Relaxed surfaces of Ag2InAlTe4 (Pmn21)

Miller indices refer to the conventional cell with roughly a = 8.8 Å, b = 8.0 Å, c = 7.4 Å. A slab's termination, or an adsorbate's site, needn't be the most stable one. Unless it was free, the lattice is the bulk crystal's, which may come from another functional.

A (010) slab (8 Ag, 4 Al, 4 In and 16 Te atoms), relaxed in r2SCAN:
32
Lattice="7.4412 0 0 0 8.8253 0 0 0 27.5885" pbc="T T F"
Te 4.585 2.111 7.049
Te 4.585 6.714 7.049
Ag 7.122 2.19 7.938
Ag 7.122 6.635 7.938
Te 1.241 0 8.497
Al 3.918 0 8.505
In 3.936 4.413 8.574
Te 1.066 4.413 8.728
Te 4.751 0 10.99
In 0.141 0 11.079
Al 0.148 4.413 11.174
Te 4.948 4.413 11.186
Ag 3.739 2.197 12.372
Ag 3.739 6.629 12.372
Te 0.972 2.295 12.542
Te 0.972 6.53 12.542
Te 4.693 2.118 15.047
Te 4.693 6.708 15.047
Ag 0.018 2.216 15.216
Ag 0.018 6.609 15.216
Te 1.227 0 16.402
Al 3.869 0 16.414
In 3.861 4.413 16.509
Te 1.031 4.413 16.598
Te 4.787 0 18.861
In 0.216 0 19.014
Al 0.197 4.413 19.083
Te 4.961 4.413 19.091
Ag 3.401 2.222 19.65
Ag 3.401 6.603 19.65
Te 0.864 2.301 20.54
Te 0.864 6.524 20.54

A (110) slab (8 Ag, 4 Al, 4 In and 16 Te atoms), relaxed in r2SCAN with the first 12 atoms held:
32
Lattice="7.4412 0 0 0 11.8325 0 0 0 25.0193" pbc="T T F"
Te 4.652 8.489 10.469
Ag 7.422 8.472 10.604
Ag 3.701 3.346 11.489
Te 0.931 3.482 11.488
In 0.087 0.804 11.941
Te 4.701 0.78 11.914
In 3.808 7.737 13.079
Te 0.981 7.761 13.106
Te 4.652 5.059 13.532
Ag 7.422 5.195 13.53
Ag 3.701 0.07 14.415
Te 0.931 0.053 14.55
Te 0.953 2.783 7.131
Te 4.579 11.611 7.68
Ag 7.141 0.601 8.166
In 3.446 2.252 8.183
Te 0.601 6.77 8.471
Al 0.123 4.345 9.098
Te 4.868 4.412 9.052
Ag 3.14 6.554 9.218
Te 1.148 10.935 9.995
Al 3.8 10.945 10.113
Al 0.079 9.429 14.906
Te 4.869 9.439 15.024
Ag 6.86 1.988 15.801
Al 3.843 4.196 15.921
Te 1.148 4.129 15.967
Te 4.322 1.772 16.548
In 7.167 6.289 16.836
Ag 3.42 7.94 16.854
Te 0.858 8.763 17.34
Te 4.674 5.758 17.888

A (120) slab (12 Ag, 6 Al, 6 In and 24 Te atoms), relaxed in r2SCAN with the first 24 atoms held:
48
Lattice="7.4412 0 0 0 19.3304 0 0 0 26.3668" pbc="T T F"
Te 4.652 12.12 10.798
Ag 7.422 12.25 10.838
Te 0.981 14.824 11.214
In 3.808 14.809 11.181
In 0.087 0.492 11.587
Te 4.701 0.478 11.554
Ag 3.701 3.051 11.93
Te 0.931 3.181 11.97
Te 4.652 8.26 12.522
Ag 7.422 8.203 12.645
Te 1.179 10.716 12.837
Al 3.817 10.747 12.907
Al 0.097 15.827 13.46
Te 4.899 15.857 13.529
Ag 3.701 18.37 13.721
Te 0.931 18.313 13.845
Te 4.652 4.062 14.397
Ag 7.422 4.192 14.437
Te 0.981 6.765 14.813
In 3.808 6.75 14.78
Te 4.701 11.75 15.153
In 0.087 11.764 15.186
Ag 3.701 14.323 15.529
Te 0.931 14.453 15.568
Te 4.593 0.781 7.238
Te 0.996 3.853 7.614
Ag 7.136 1.49 7.91
In 3.467 2.981 8.492
Te 4.551 16.205 8.84
Te 1.191 18.843 9.187
Al 3.868 18.678 9.342
Ag 7.105 16.611 9.617
Te 4.883 4.815 9.935
Al 0.134 4.737 9.954
Te 0.606 7.236 10.094
Ag 3.145 6.801 10.739
Ag 6.865 0.442 15.628
Te 4.327 0.007 16.273
Te 1.162 2.428 16.432
Al 3.855 2.506 16.413
Ag 3.385 9.962 16.75
Al 0.147 7.896 17.024
Te 4.911 7.731 17.18
Te 0.831 10.369 17.527
In 7.188 4.261 17.875
Ag 3.415 5.753 18.457
Te 4.717 3.39 18.753
Te 0.873 6.462 19.129
